Relaxed structures from a DFT study of an adlayer of atomic I on Si-terminated MnP-type RhSi(011) (axes b < a < c)

They can include metastable forms and reference structures, such as a clean host or a free molecule. Learned potentials proposed many of the starting structures, and made any amorphous part.

A slab (IRh48Si48), relaxed in rev-vdW-DF2 with the first 48 atoms held:
97
Lattice="13.2151 0 0 -5.5688 11.9845 0 0 0 22.5" pbc="T T F"
Si 12.645 1.027 6
Si 5.431 1.414 6
Si 7.949 4.023 6
Si 0.735 4.41 6
Si 3.253 7.019 6
Si 9.255 7.406 6
Si -1.443 10.016 6
Si 4.559 10.403 6
Rh 10.353 0.718 6.726
Rh 1.421 2.201 6.726
Rh 5.657 3.714 6.726
Rh 9.94 5.197 6.726
Rh 0.961 6.71 6.726
Rh 5.244 8.194 6.726
Rh -3.735 9.707 6.726
Rh 0.548 11.19 6.726
Rh 3.475 0.243 6.992
Rh 7.711 1.756 6.992
Rh -1.221 3.239 6.992
Rh 3.015 4.752 6.992
Rh 7.298 6.235 6.992
Rh -1.681 7.748 6.992
Rh 2.602 9.231 6.992
Rh 6.838 10.744 6.992
Si 3.701 2.543 7.718
Si 9.702 2.93 7.718
Si -0.995 5.539 7.718
Si 5.006 5.926 7.718
Si 7.524 8.535 7.718
Si 0.31 8.922 7.718
Si 2.828 11.531 7.718
Si -4.386 11.918 7.718
Si 0.161 2.173 8.795
Si 6.162 2.559 8.795
Si 8.68 5.169 8.795
Si 1.466 5.556 8.795
Si 3.984 8.165 8.795
Si -3.23 8.552 8.795
Si -0.712 11.161 8.795
Si 5.289 11.548 8.795
Rh 6.848 0.35 9.521
Rh 11.084 1.863 9.521
Rh 2.152 3.346 9.521
Rh 6.388 4.859 9.521
Rh -2.544 6.343 9.521
Rh 1.692 7.856 9.521
Rh 5.975 9.339 9.521
Rh -3.004 10.852 9.521
Rh 4.224 1.395 9.73
Rh 8.442 2.919 9.731
Rh -0.473 4.39 9.728
Rh 3.743 5.921 9.728
Rh 8.047 7.387 9.731
Rh -0.953 8.913 9.723
Rh 3.351 10.383 9.716
Rh 7.567 11.909 9.73
Si 9.124 0.704 10.485
Si 1.929 1.083 10.481
Si 4.429 3.708 10.476
Si 10.448 4.082 10.489
Si -0.262 6.707 10.486
Si 5.75 7.077 10.479
Si 8.251 9.697 10.48
Si 1.057 10.066 10.478
Si 5.622 0.459 11.673
Si 11.706 0.803 11.667
Si 0.917 3.462 11.663
Si 7.018 3.793 11.666
Si 9.448 6.462 11.668
Si 2.273 6.817 11.695
Si 4.741 9.464 11.659
Si -2.379 9.779 11.662
Rh 3.015 4.585 12.245
Rh -1.669 7.568 12.24
Rh 2.448 9.176 12.225
Rh 3.317 0.171 12.256
Rh 7.71 1.578 12.263
Rh -1.384 3.172 12.266
Rh 7.139 6.168 12.255
Rh 6.841 10.575 12.261
Rh 0.721 1.173 12.503
Rh 5.018 2.645 12.494
Rh 9.239 4.176 12.51
Rh 0.321 5.632 12.473
Rh 4.533 7.166 12.492
Rh 8.839 8.637 12.498
Rh -0.16 10.139 12.48
Rh 4.146 11.639 12.508
Si 9.936 1.958 13.046
Si 2.718 2.353 13.037
Si 5.239 4.955 13.031
Si 6.531 8.341 13.037
Si -4.146 10.943 13.041
Si -1.973 5.359 13.066
Si 1.837 11.314 13.061
Si 0.547 7.946 13.252
I 0.921 7.635 15.705

A slab (IRh48Si48), relaxed in rev-vdW-DF2 with the first 48 atoms held:
97
Lattice="13.2151 0 0 -5.5688 11.9845 0 0 0 22.5" pbc="T T F"
Si 12.645 1.027 6
Si 5.431 1.414 6
Si 7.949 4.023 6
Si 0.735 4.41 6
Si 3.253 7.019 6
Si 9.255 7.406 6
Si -1.443 10.016 6
Si 4.559 10.403 6
Rh 10.353 0.718 6.726
Rh 1.421 2.201 6.726
Rh 5.657 3.714 6.726
Rh 9.94 5.197 6.726
Rh 0.961 6.71 6.726
Rh 5.244 8.194 6.726
Rh -3.735 9.707 6.726
Rh 0.548 11.19 6.726
Rh 3.475 0.243 6.992
Rh 7.711 1.756 6.992
Rh -1.221 3.239 6.992
Rh 3.015 4.752 6.992
Rh 7.298 6.235 6.992
Rh -1.681 7.748 6.992
Rh 2.602 9.231 6.992
Rh 6.838 10.744 6.992
Si 3.701 2.543 7.718
Si 9.702 2.93 7.718
Si -0.995 5.539 7.718
Si 5.006 5.926 7.718
Si 7.524 8.535 7.718
Si 0.31 8.922 7.718
Si 2.828 11.531 7.718
Si -4.386 11.918 7.718
Si 0.161 2.173 8.795
Si 6.162 2.559 8.795
Si 8.68 5.169 8.795
Si 1.466 5.556 8.795
Si 3.984 8.165 8.795
Si -3.23 8.552 8.795
Si -0.712 11.161 8.795
Si 5.289 11.548 8.795
Rh 6.848 0.35 9.521
Rh 11.084 1.863 9.521
Rh 2.152 3.346 9.521
Rh 6.388 4.859 9.521
Rh -2.544 6.343 9.521
Rh 1.692 7.856 9.521
Rh 5.975 9.339 9.521
Rh -3.004 10.852 9.521
Rh 4.224 1.393 9.728
Rh 8.439 2.925 9.727
Rh -0.472 4.391 9.73
Rh 3.743 5.916 9.723
Rh 8.047 7.386 9.715
Rh -0.952 8.913 9.729
Rh 3.352 10.383 9.73
Rh 7.569 11.908 9.731
Si 9.125 0.712 10.475
Si 1.928 1.086 10.489
Si 4.434 3.711 10.487
Si 10.445 4.081 10.478
Si -0.268 6.701 10.479
Si 5.753 7.07 10.477
Si 8.252 9.693 10.485
Si 1.056 10.071 10.481
Si 5.613 0.466 11.663
Si 11.714 0.797 11.665
Si 0.93 3.466 11.667
Si 6.969 3.821 11.695
Si 9.437 6.468 11.658
Si 2.318 6.782 11.662
Si 4.749 9.447 11.672
Si -2.381 9.792 11.666
Rh 7.711 1.589 12.244
Rh 3.027 4.572 12.24
Rh 7.145 6.18 12.224
Rh 3.313 0.176 12.266
Rh -1.38 3.172 12.254
Rh -1.678 7.579 12.259
Rh 2.445 9.159 12.255
Rh 6.838 10.567 12.262
Rh 0.72 1.18 12.51
Rh 5.017 2.636 12.474
Rh 9.229 4.17 12.492
Rh 0.321 5.641 12.498
Rh 4.537 7.143 12.48
Rh 8.842 8.643 12.508
Rh -0.151 10.162 12.504
Rh 4.145 11.634 12.494
Si 9.935 1.96 13.03
Si -1.988 5.345 13.036
Si 0.55 7.947 13.04
Si -4.152 10.947 13.046
Si 1.846 11.342 13.036
Si 2.723 2.363 13.065
Si 6.533 8.318 13.059
Si 5.245 4.949 13.251
I 5.623 4.646 15.703

A slab (IRh48Si48), relaxed in rev-vdW-DF2 with the first 48 atoms held:
97
Lattice="13.2151 0 0 -5.5688 11.9845 0 0 0 22.5" pbc="T T F"
Si 12.645 1.027 6
Si 5.431 1.414 6
Si 7.949 4.023 6
Si 0.735 4.41 6
Si 3.253 7.019 6
Si 9.255 7.406 6
Si -1.443 10.016 6
Si 4.559 10.403 6
Rh 10.353 0.718 6.726
Rh 1.421 2.201 6.726
Rh 5.657 3.714 6.726
Rh 9.94 5.197 6.726
Rh 0.961 6.71 6.726
Rh 5.244 8.194 6.726
Rh -3.735 9.707 6.726
Rh 0.548 11.19 6.726
Rh 3.475 0.243 6.992
Rh 7.711 1.756 6.992
Rh -1.221 3.239 6.992
Rh 3.015 4.752 6.992
Rh 7.298 6.235 6.992
Rh -1.681 7.748 6.992
Rh 2.602 9.231 6.992
Rh 6.838 10.744 6.992
Si 3.701 2.543 7.718
Si 9.702 2.93 7.718
Si -0.995 5.539 7.718
Si 5.006 5.926 7.718
Si 7.524 8.535 7.718
Si 0.31 8.922 7.718
Si 2.828 11.531 7.718
Si -4.386 11.918 7.718
Si 0.161 2.173 8.795
Si 6.162 2.559 8.795
Si 8.68 5.169 8.795
Si 1.466 5.556 8.795
Si 3.984 8.165 8.795
Si -3.23 8.552 8.795
Si -0.712 11.161 8.795
Si 5.289 11.548 8.795
Rh 6.848 0.35 9.521
Rh 11.084 1.863 9.521
Rh 2.152 3.346 9.521
Rh 6.388 4.859 9.521
Rh -2.544 6.343 9.521
Rh 1.692 7.856 9.521
Rh 5.975 9.339 9.521
Rh -3.004 10.852 9.521
Rh 4.223 1.398 9.74
Rh 8.447 2.928 9.742
Rh -0.474 4.391 9.73
Rh 3.746 5.915 9.734
Rh 8.051 7.397 9.748
Rh 3.351 10.383 9.732
Rh 7.573 11.907 9.733
Rh -0.951 8.905 9.758
Si 9.129 0.709 10.485
Si 1.93 1.087 10.491
Si 4.428 3.707 10.487
Si 10.466 4.061 10.487
Si -0.256 6.689 10.493
Si 5.75 7.077 10.489
Si 8.263 9.692 10.501
Si 1.07 10.072 10.481
Si 9.431 6.433 11.602
Si -2.368 9.828 11.632
Si 5.628 0.484 11.668
Si 11.723 0.799 11.663
Si 0.922 3.478 11.666
Si 7.01 3.802 11.664
Si 2.325 6.798 11.662
Si 4.759 9.456 11.661
Rh 3.326 0.179 12.287
Rh 7.727 1.595 12.275
Rh -1.37 3.162 12.296
Rh 3.016 4.594 12.274
Rh 7.139 6.167 12.269
Rh -1.707 7.611 12.287
Rh 2.46 9.167 12.272
Rh 6.864 10.562 12.262
Rh 0.73 1.176 12.516
Rh 5.019 2.655 12.509
Rh 9.247 4.175 12.494
Rh 0.308 5.658 12.523
Rh 4.55 7.171 12.515
Rh -0.138 10.165 12.493
Rh 4.158 11.63 12.504
Rh 8.867 8.615 12.595
Si 2.717 2.362 13.048
Si 1.853 11.347 13.037
Si 9.953 1.949 13.051
Si 5.247 4.957 13.061
Si -1.977 5.325 13.087
Si 0.587 7.95 13.056
Si 6.545 8.348 13.063
Si -4.143 10.959 13.059
I -2.911 7.612 14.817

A slab (IRh48Si48), relaxed in rev-vdW-DF2 with the first 48 atoms held:
97
Lattice="13.2151 0 0 -5.5688 11.9845 0 0 0 22.5" pbc="T T F"
Si 12.645 1.027 6
Si 5.431 1.414 6
Si 7.949 4.023 6
Si 0.735 4.41 6
Si 3.253 7.019 6
Si 9.255 7.406 6
Si -1.443 10.016 6
Si 4.559 10.403 6
Rh 10.353 0.718 6.726
Rh 1.421 2.201 6.726
Rh 5.657 3.714 6.726
Rh 9.94 5.197 6.726
Rh 0.961 6.71 6.726
Rh 5.244 8.194 6.726
Rh -3.735 9.707 6.726
Rh 0.548 11.19 6.726
Rh 3.475 0.243 6.992
Rh 7.711 1.756 6.992
Rh -1.221 3.239 6.992
Rh 3.015 4.752 6.992
Rh 7.298 6.235 6.992
Rh -1.681 7.748 6.992
Rh 2.602 9.231 6.992
Rh 6.838 10.744 6.992
Si 3.701 2.543 7.718
Si 9.702 2.93 7.718
Si -0.995 5.539 7.718
Si 5.006 5.926 7.718
Si 7.524 8.535 7.718
Si 0.31 8.922 7.718
Si 2.828 11.531 7.718
Si -4.386 11.918 7.718
Si 0.161 2.173 8.795
Si 6.162 2.559 8.795
Si 8.68 5.169 8.795
Si 1.466 5.556 8.795
Si 3.984 8.165 8.795
Si -3.23 8.552 8.795
Si -0.712 11.161 8.795
Si 5.289 11.548 8.795
Rh 6.848 0.35 9.521
Rh 11.084 1.863 9.521
Rh 2.152 3.346 9.521
Rh 6.388 4.859 9.521
Rh -2.544 6.343 9.521
Rh 1.692 7.856 9.521
Rh 5.975 9.339 9.521
Rh -3.004 10.852 9.521
Rh 4.225 1.393 9.723
Rh 8.44 2.921 9.73
Rh -0.467 4.392 9.728
Rh 3.744 5.916 9.715
Rh 8.046 7.388 9.731
Rh -0.952 8.912 9.73
Rh 3.352 10.383 9.73
Rh 7.567 11.908 9.728
Si 9.124 0.708 10.482
Si 1.934 1.091 10.487
Si 4.423 3.702 10.477
Si 10.452 4.081 10.476
Si -0.264 6.699 10.478
Si 5.749 7.073 10.486
Si 8.255 9.697 10.489
Si 1.058 10.071 10.48
Si 5.611 0.465 11.663
Si 11.708 0.793 11.664
Si 0.964 3.436 11.694
Si 7.002 3.794 11.672
Si 9.438 6.465 11.666
Si 2.325 6.79 11.658
Si 4.751 9.457 11.667
Si -2.381 9.794 11.668
Rh 3.307 0.178 12.24
Rh -1.373 3.168 12.245
Rh 3.029 4.589 12.224
Rh 7.712 1.583 12.256
Rh 7.137 6.159 12.263
Rh -1.675 7.575 12.254
Rh 2.447 9.162 12.261
Rh 6.846 10.569 12.267
Rh 0.712 1.167 12.473
Rh 5.003 2.63 12.481
Rh 9.24 4.167 12.493
Rh 0.329 5.632 12.491
Rh 4.548 7.167 12.509
Rh 8.849 8.641 12.51
Rh -0.152 10.158 12.498
Rh 4.146 11.635 12.504
Si 9.944 1.959 13.037
Si -1.973 5.341 13.03
Si 0.553 7.939 13.036
Si 6.544 8.338 13.047
Si 1.842 11.338 13.041
Si 5.226 4.936 13.06
Si -4.137 10.957 13.066
Si 2.714 2.348 13.253
I 2.3 2.547 15.709

A slab (I4Rh48Si48), relaxed in rev-vdW-DF2 with the first 48 atoms held:
100
Lattice="13.2151 0 0 -5.5688 11.9845 0 0 0 22.5" pbc="T T F"
Si 12.645 1.027 6
Si 5.431 1.414 6
Si 7.949 4.023 6
Si 0.735 4.41 6
Si 3.253 7.019 6
Si 9.255 7.406 6
Si -1.443 10.016 6
Si 4.559 10.403 6
Rh 10.353 0.718 6.726
Rh 1.421 2.201 6.726
Rh 5.657 3.714 6.726
Rh 9.94 5.197 6.726
Rh 0.961 6.71 6.726
Rh 5.244 8.194 6.726
Rh -3.735 9.707 6.726
Rh 0.548 11.19 6.726
Rh 3.475 0.243 6.992
Rh 7.711 1.756 6.992
Rh -1.221 3.239 6.992
Rh 3.015 4.752 6.992
Rh 7.298 6.235 6.992
Rh -1.681 7.748 6.992
Rh 2.602 9.231 6.992
Rh 6.838 10.744 6.992
Si 3.701 2.543 7.718
Si 9.702 2.93 7.718
Si -0.995 5.539 7.718
Si 5.006 5.926 7.718
Si 7.524 8.535 7.718
Si 0.31 8.922 7.718
Si 2.828 11.531 7.718
Si -4.386 11.918 7.718
Si 0.161 2.173 8.795
Si 6.162 2.559 8.795
Si 8.68 5.169 8.795
Si 1.466 5.556 8.795
Si 3.984 8.165 8.795
Si -3.23 8.552 8.795
Si -0.712 11.161 8.795
Si 5.289 11.548 8.795
Rh 6.848 0.35 9.521
Rh 11.084 1.863 9.521
Rh 2.152 3.346 9.521
Rh 6.388 4.859 9.521
Rh -2.544 6.343 9.521
Rh 1.692 7.856 9.521
Rh 5.975 9.339 9.521
Rh -3.004 10.852 9.521
Rh 4.232 1.395 9.715
Rh 8.44 2.929 9.711
Rh -0.471 4.39 9.73
Rh 3.743 5.918 9.732
Rh 8.053 7.389 9.724
Rh -0.953 8.921 9.732
Rh 7.563 11.905 9.716
Rh 3.381 10.408 9.769
Si 9.125 0.73 10.478
Si 1.931 1.075 10.468
Si 4.43 3.699 10.485
Si 10.448 4.071 10.492
Si -0.273 6.702 10.484
Si 5.76 7.077 10.479
Si 8.239 9.698 10.499
Si 1.073 10.072 10.485
Si 11.668 0.79 11.638
Si 5.654 0.426 11.686
Si 0.913 3.445 11.677
Si 7.014 3.77 11.664
Si 9.43 6.431 11.67
Si 2.298 6.771 11.674
Si 4.775 9.381 11.702
Si -2.443 9.787 11.705
Rh 3.319 0.168 12.198
Rh 7.73 1.564 12.205
Rh 7.123 6.141 12.222
Rh -1.696 7.558 12.25
Rh 2.421 9.129 12.24
Rh 6.843 10.556 12.233
Rh -1.387 3.149 12.253
Rh 3.013 4.55 12.257
Rh -0.187 10.129 12.442
Rh 0.699 1.132 12.456
Rh 5.022 2.617 12.49
Rh 9.236 4.141 12.512
Rh 0.312 5.626 12.494
Rh 4.526 7.125 12.461
Rh 8.813 8.601 12.473
Rh 4.125 11.538 12.462
Si 2.704 2.301 13.04
Si 5.251 4.925 13.055
Si -1.99 5.321 13.052
Si 0.54 7.943 13.058
Si 9.92 1.919 13.163
Si -4.166 10.924 13.245
Si 1.827 11.32 13.235
Si 6.54 8.301 13.251
I 10.573 0.3 15.101
I 1.006 11.411 15.599
I 5.944 8.332 15.681
I -3.708 10.788 15.69

A slab (I4Rh48Si48), relaxed in rev-vdW-DF2 with the first 48 atoms held:
100
Lattice="13.2151 0 0 -5.5688 11.9845 0 0 0 22.5" pbc="T T F"
Si 12.645 1.027 6
Si 5.431 1.414 6
Si 7.949 4.023 6
Si 0.735 4.41 6
Si 3.253 7.019 6
Si 9.255 7.406 6
Si -1.443 10.016 6
Si 4.559 10.403 6
Rh 10.353 0.718 6.726
Rh 1.421 2.201 6.726
Rh 5.657 3.714 6.726
Rh 9.94 5.197 6.726
Rh 0.961 6.71 6.726
Rh 5.244 8.194 6.726
Rh -3.735 9.707 6.726
Rh 0.548 11.19 6.726
Rh 3.475 0.243 6.992
Rh 7.711 1.756 6.992
Rh -1.221 3.239 6.992
Rh 3.015 4.752 6.992
Rh 7.298 6.235 6.992
Rh -1.681 7.748 6.992
Rh 2.602 9.231 6.992
Rh 6.838 10.744 6.992
Si 3.701 2.543 7.718
Si 9.702 2.93 7.718
Si -0.995 5.539 7.718
Si 5.006 5.926 7.718
Si 7.524 8.535 7.718
Si 0.31 8.922 7.718
Si 2.828 11.531 7.718
Si -4.386 11.918 7.718
Si 0.161 2.173 8.795
Si 6.162 2.559 8.795
Si 8.68 5.169 8.795
Si 1.466 5.556 8.795
Si 3.984 8.165 8.795
Si -3.23 8.552 8.795
Si -0.712 11.161 8.795
Si 5.289 11.548 8.795
Rh 6.848 0.35 9.521
Rh 11.084 1.863 9.521
Rh 2.152 3.346 9.521
Rh 6.388 4.859 9.521
Rh -2.544 6.343 9.521
Rh 1.692 7.856 9.521
Rh 5.975 9.339 9.521
Rh -3.004 10.852 9.521
Rh 4.222 1.395 9.732
Rh 3.744 5.917 9.726
Rh 8.048 7.386 9.716
Rh -0.952 8.919 9.712
Rh 3.353 10.388 9.738
Rh 7.574 11.914 9.746
Rh 8.452 2.945 9.766
Rh -0.46 4.408 9.787
Si 9.09 0.713 10.481
Si 1.919 1.086 10.498
Si 4.434 3.711 10.486
Si 10.447 4.103 10.509
Si -0.269 6.73 10.487
Si 5.753 7.068 10.474
Si 8.252 9.687 10.481
Si 1.052 10.063 10.495
Si 11.67 0.753 11.601
Si 0.938 3.439 11.643
Si 5.595 0.431 11.669
Si 6.951 3.788 11.712
Si 9.456 6.425 11.652
Si 2.268 6.793 11.656
Si 4.729 9.421 11.67
Si -2.395 9.766 11.657
Rh 3.009 4.554 12.231
Rh 7.135 6.153 12.21
Rh -1.68 7.568 12.216
Rh 6.824 10.537 12.25
Rh 3.276 0.162 12.253
Rh 7.671 1.546 12.282
Rh -1.364 3.122 12.273
Rh 2.43 9.153 12.263
Rh 4.994 2.613 12.469
Rh 9.196 4.113 12.505
Rh 0.299 5.58 12.476
Rh 4.515 7.117 12.464
Rh 8.83 8.609 12.493
Rh -0.18 10.127 12.508
Rh 4.128 11.614 12.473
Rh 0.669 1.158 12.584
Si -4.165 10.913 13.048
Si 9.893 1.916 13.068
Si 2.723 2.336 13.077
Si 6.517 8.294 13.052
Si 1.81 11.306 13.07
Si 5.221 4.936 13.242
Si -1.999 5.373 13.159
Si 0.523 7.923 13.177
I -0.892 2.045 14.774
I 0.998 6.427 15.246
I 9.748 5.133 15.261
I 5.492 4.689 15.716

A slab (I4Rh48Si48), relaxed in rev-vdW-DF2 with the first 48 atoms held:
100
Lattice="13.2151 0 0 -5.5688 11.9845 0 0 0 22.5" pbc="T T F"
Si 12.645 1.027 6
Si 5.431 1.414 6
Si 7.949 4.023 6
Si 0.735 4.41 6
Si 3.253 7.019 6
Si 9.255 7.406 6
Si -1.443 10.016 6
Si 4.559 10.403 6
Rh 10.353 0.718 6.726
Rh 1.421 2.201 6.726
Rh 5.657 3.714 6.726
Rh 9.94 5.197 6.726
Rh 0.961 6.71 6.726
Rh 5.244 8.194 6.726
Rh -3.735 9.707 6.726
Rh 0.548 11.19 6.726
Rh 3.475 0.243 6.992
Rh 7.711 1.756 6.992
Rh -1.221 3.239 6.992
Rh 3.015 4.752 6.992
Rh 7.298 6.235 6.992
Rh -1.681 7.748 6.992
Rh 2.602 9.231 6.992
Rh 6.838 10.744 6.992
Si 3.701 2.543 7.718
Si 9.702 2.93 7.718
Si -0.995 5.539 7.718
Si 5.006 5.926 7.718
Si 7.524 8.535 7.718
Si 0.31 8.922 7.718
Si 2.828 11.531 7.718
Si -4.386 11.918 7.718
Si 0.161 2.173 8.795
Si 6.162 2.559 8.795
Si 8.68 5.169 8.795
Si 1.466 5.556 8.795
Si 3.984 8.165 8.795
Si -3.23 8.552 8.795
Si -0.712 11.161 8.795
Si 5.289 11.548 8.795
Rh 6.848 0.35 9.521
Rh 11.084 1.863 9.521
Rh 2.152 3.346 9.521
Rh 6.388 4.859 9.521
Rh -2.544 6.343 9.521
Rh 1.692 7.856 9.521
Rh 5.975 9.339 9.521
Rh -3.004 10.852 9.521
Rh 4.227 1.393 9.729
Rh -0.464 4.394 9.71
Rh 3.74 5.924 9.722
Rh 8.048 7.385 9.716
Rh -0.954 8.913 9.723
Rh 3.356 10.385 9.723
Rh 7.565 11.915 9.728
Rh 8.452 2.957 9.772
Si 9.115 0.724 10.49
Si 1.926 1.085 10.478
Si 4.426 3.714 10.472
Si 10.466 4.09 10.489
Si -0.273 6.704 10.497
Si 5.752 7.064 10.474
Si 8.247 9.695 10.471
Si 1.059 10.06 10.486
Si 9.464 6.423 11.646
Si 5.614 0.437 11.68
Si 11.646 0.812 11.693
Si 0.896 3.453 11.661
Si 6.94 3.78 11.708
Si 2.25 6.799 11.701
Si 4.725 9.429 11.671
Si -2.387 9.76 11.665
Rh 3.296 0.159 12.246
Rh -1.404 3.173 12.21
Rh 3 4.562 12.21
Rh 7.131 6.155 12.211
Rh -1.677 7.555 12.244
Rh 2.43 9.154 12.233
Rh 6.823 10.554 12.232
Rh 7.688 1.545 12.251
Rh 0.691 1.161 12.485
Rh 4.987 2.616 12.455
Rh 9.168 4.116 12.481
Rh 0.303 5.618 12.481
Rh 4.514 7.124 12.465
Rh 8.828 8.614 12.478
Rh -0.173 10.124 12.479
Rh 4.126 11.603 12.453
Si 2.69 2.348 13.047
Si 6.516 8.305 13.035
Si -4.17 10.926 13.018
Si 1.829 11.31 13.081
Si 9.929 1.938 13.245
Si 5.196 4.935 13.238
Si -1.987 5.323 13.173
Si 0.527 7.926 13.265
I 9.532 5.212 15.141
I 10.369 1.227 15.609
I 5.454 4.681 15.707
I 0.89 7.647 15.716

A slab (I4Rh48Si48), relaxed in rev-vdW-DF2 with the first 48 atoms held:
100
Lattice="13.2151 0 0 -5.5688 11.9845 0 0 0 22.5" pbc="T T F"
Si 12.645 1.027 6
Si 5.431 1.414 6
Si 7.949 4.023 6
Si 0.735 4.41 6
Si 3.253 7.019 6
Si 9.255 7.406 6
Si -1.443 10.016 6
Si 4.559 10.403 6
Rh 10.353 0.718 6.726
Rh 1.421 2.201 6.726
Rh 5.657 3.714 6.726
Rh 9.94 5.197 6.726
Rh 0.961 6.71 6.726
Rh 5.244 8.194 6.726
Rh -3.735 9.707 6.726
Rh 0.548 11.19 6.726
Rh 3.475 0.243 6.992
Rh 7.711 1.756 6.992
Rh -1.221 3.239 6.992
Rh 3.015 4.752 6.992
Rh 7.298 6.235 6.992
Rh -1.681 7.748 6.992
Rh 2.602 9.231 6.992
Rh 6.838 10.744 6.992
Si 3.701 2.543 7.718
Si 9.702 2.93 7.718
Si -0.995 5.539 7.718
Si 5.006 5.926 7.718
Si 7.524 8.535 7.718
Si 0.31 8.922 7.718
Si 2.828 11.531 7.718
Si -4.386 11.918 7.718
Si 0.161 2.173 8.795
Si 6.162 2.559 8.795
Si 8.68 5.169 8.795
Si 1.466 5.556 8.795
Si 3.984 8.165 8.795
Si -3.23 8.552 8.795
Si -0.712 11.161 8.795
Si 5.289 11.548 8.795
Rh 6.848 0.35 9.521
Rh 11.084 1.863 9.521
Rh 2.152 3.346 9.521
Rh 6.388 4.859 9.521
Rh -2.544 6.343 9.521
Rh 1.692 7.856 9.521
Rh 5.975 9.339 9.521
Rh -3.004 10.852 9.521
Rh 4.223 1.396 9.731
Rh 3.742 5.923 9.728
Rh 8.049 7.387 9.715
Rh -0.956 8.912 9.718
Rh 3.357 10.392 9.728
Rh 7.574 11.914 9.746
Rh 8.454 2.949 9.771
Rh -0.475 4.39 9.751
Si 9.09 0.716 10.483
Si 1.919 1.091 10.497
Si 4.432 3.715 10.482
Si 10.448 4.108 10.505
Si -0.276 6.717 10.496
Si 5.755 7.068 10.473
Si 8.251 9.688 10.485
Si 1.054 10.064 10.48
Si 11.674 0.758 11.601
Si 0.942 3.471 11.634
Si 9.465 6.44 11.649
Si 5.598 0.44 11.674
Si 6.954 3.792 11.714
Si 2.266 6.809 11.7
Si 4.738 9.432 11.667
Si -2.396 9.771 11.66
Rh 3.277 0.171 12.249
Rh 3.01 4.571 12.233
Rh 7.142 6.159 12.21
Rh -1.669 7.578 12.245
Rh 2.441 9.169 12.228
Rh 7.673 1.549 12.283
Rh -1.351 3.15 12.259
Rh 6.828 10.545 12.255
Rh 4.994 2.624 12.466
Rh 9.199 4.122 12.509
Rh 0.31 5.627 12.472
Rh 4.523 7.126 12.464
Rh 8.834 8.62 12.5
Rh -0.179 10.125 12.478
Rh 4.135 11.627 12.478
Rh 0.671 1.17 12.577
Si 9.898 1.928 13.068
Si 2.716 2.358 13.069
Si 6.52 8.301 13.054
Si -4.162 10.927 13.05
Si 1.811 11.301 13.069
Si 5.219 4.945 13.245
Si -1.987 5.381 13.155
Si 0.538 7.935 13.257
I -0.882 2.081 14.764
I 9.69 5.121 15.223
I 5.484 4.715 15.718
I 0.896 7.575 15.703

A slab (I6Rh48Si48), relaxed in rev-vdW-DF2 with the first 48 atoms held:
102
Lattice="13.2151 0 0 -5.5688 11.9845 0 0 0 22.5" pbc="T T F"
Si 12.645 1.027 6
Si 5.431 1.414 6
Si 7.949 4.023 6
Si 0.735 4.41 6
Si 3.253 7.019 6
Si 9.255 7.406 6
Si -1.443 10.016 6
Si 4.559 10.403 6
Rh 10.353 0.718 6.726
Rh 1.421 2.201 6.726
Rh 5.657 3.714 6.726
Rh 9.94 5.197 6.726
Rh 0.961 6.71 6.726
Rh 5.244 8.194 6.726
Rh -3.735 9.707 6.726
Rh 0.548 11.19 6.726
Rh 3.475 0.243 6.992
Rh 7.711 1.756 6.992
Rh -1.221 3.239 6.992
Rh 3.015 4.752 6.992
Rh 7.298 6.235 6.992
Rh -1.681 7.748 6.992
Rh 2.602 9.231 6.992
Rh 6.838 10.744 6.992
Si 3.701 2.543 7.718
Si 9.702 2.93 7.718
Si -0.995 5.539 7.718
Si 5.006 5.926 7.718
Si 7.524 8.535 7.718
Si 0.31 8.922 7.718
Si 2.828 11.531 7.718
Si -4.386 11.918 7.718
Si 0.161 2.173 8.795
Si 6.162 2.559 8.795
Si 8.68 5.169 8.795
Si 1.466 5.556 8.795
Si 3.984 8.165 8.795
Si -3.23 8.552 8.795
Si -0.712 11.161 8.795
Si 5.289 11.548 8.795
Rh 6.848 0.35 9.521
Rh 11.084 1.863 9.521
Rh 2.152 3.346 9.521
Rh 6.388 4.859 9.521
Rh -2.544 6.343 9.521
Rh 1.692 7.856 9.521
Rh 5.975 9.339 9.521
Rh -3.004 10.852 9.521
Rh 4.228 1.392 9.713
Rh 8.447 2.955 9.749
Rh -0.462 4.401 9.725
Rh 3.751 5.927 9.746
Rh 8.047 7.386 9.718
Rh 7.567 11.908 9.729
Rh -0.94 8.939 9.765
Rh 3.366 10.403 9.789
Si 9.107 0.747 10.499
Si 1.932 1.076 10.475
Si 4.423 3.704 10.486
Si 10.459 4.087 10.49
Si -0.311 6.704 10.491
Si 5.747 7.071 10.494
Si 8.253 9.698 10.488
Si 1.059 10.09 10.504
Si 2.261 6.721 11.604
Si 5.628 0.413 11.651
Si 11.653 0.786 11.656
Si 0.901 3.421 11.668
Si 6.923 3.775 11.701
Si 9.436 6.397 11.654
Si 4.754 9.412 11.651
Si -2.451 9.763 11.714
Rh 3.3 0.146 12.208
Rh 7.694 1.558 12.242
Rh -1.407 3.153 12.213
Rh 2.994 4.522 12.238
Rh 7.096 6.148 12.216
Rh 6.822 10.53 12.232
Rh -1.722 7.529 12.279
Rh 2.452 9.097 12.265
Rh 0.681 1.115 12.457
Rh 4.985 2.586 12.455
Rh 9.156 4.104 12.479
Rh 0.286 5.601 12.478
Rh 8.81 8.585 12.462
Rh -0.207 10.085 12.495
Rh 4.117 11.562 12.473
Rh 4.474 7.108 12.552
Si 2.682 2.297 13.065
Si 0.488 7.885 13.077
Si 6.534 8.292 13.07
Si 1.818 11.341 13.15
Si 9.922 1.937 13.165
Si -2.02 5.293 13.178
Si -4.183 10.91 13.236
Si 5.204 4.903 13.264
I 2.944 7.995 14.75
I 10.355 0.455 15.243
I 9.661 5.088 15.245
I 0.303 11.079 15.223
I 5.557 4.422 15.697
I -3.916 10.645 15.707
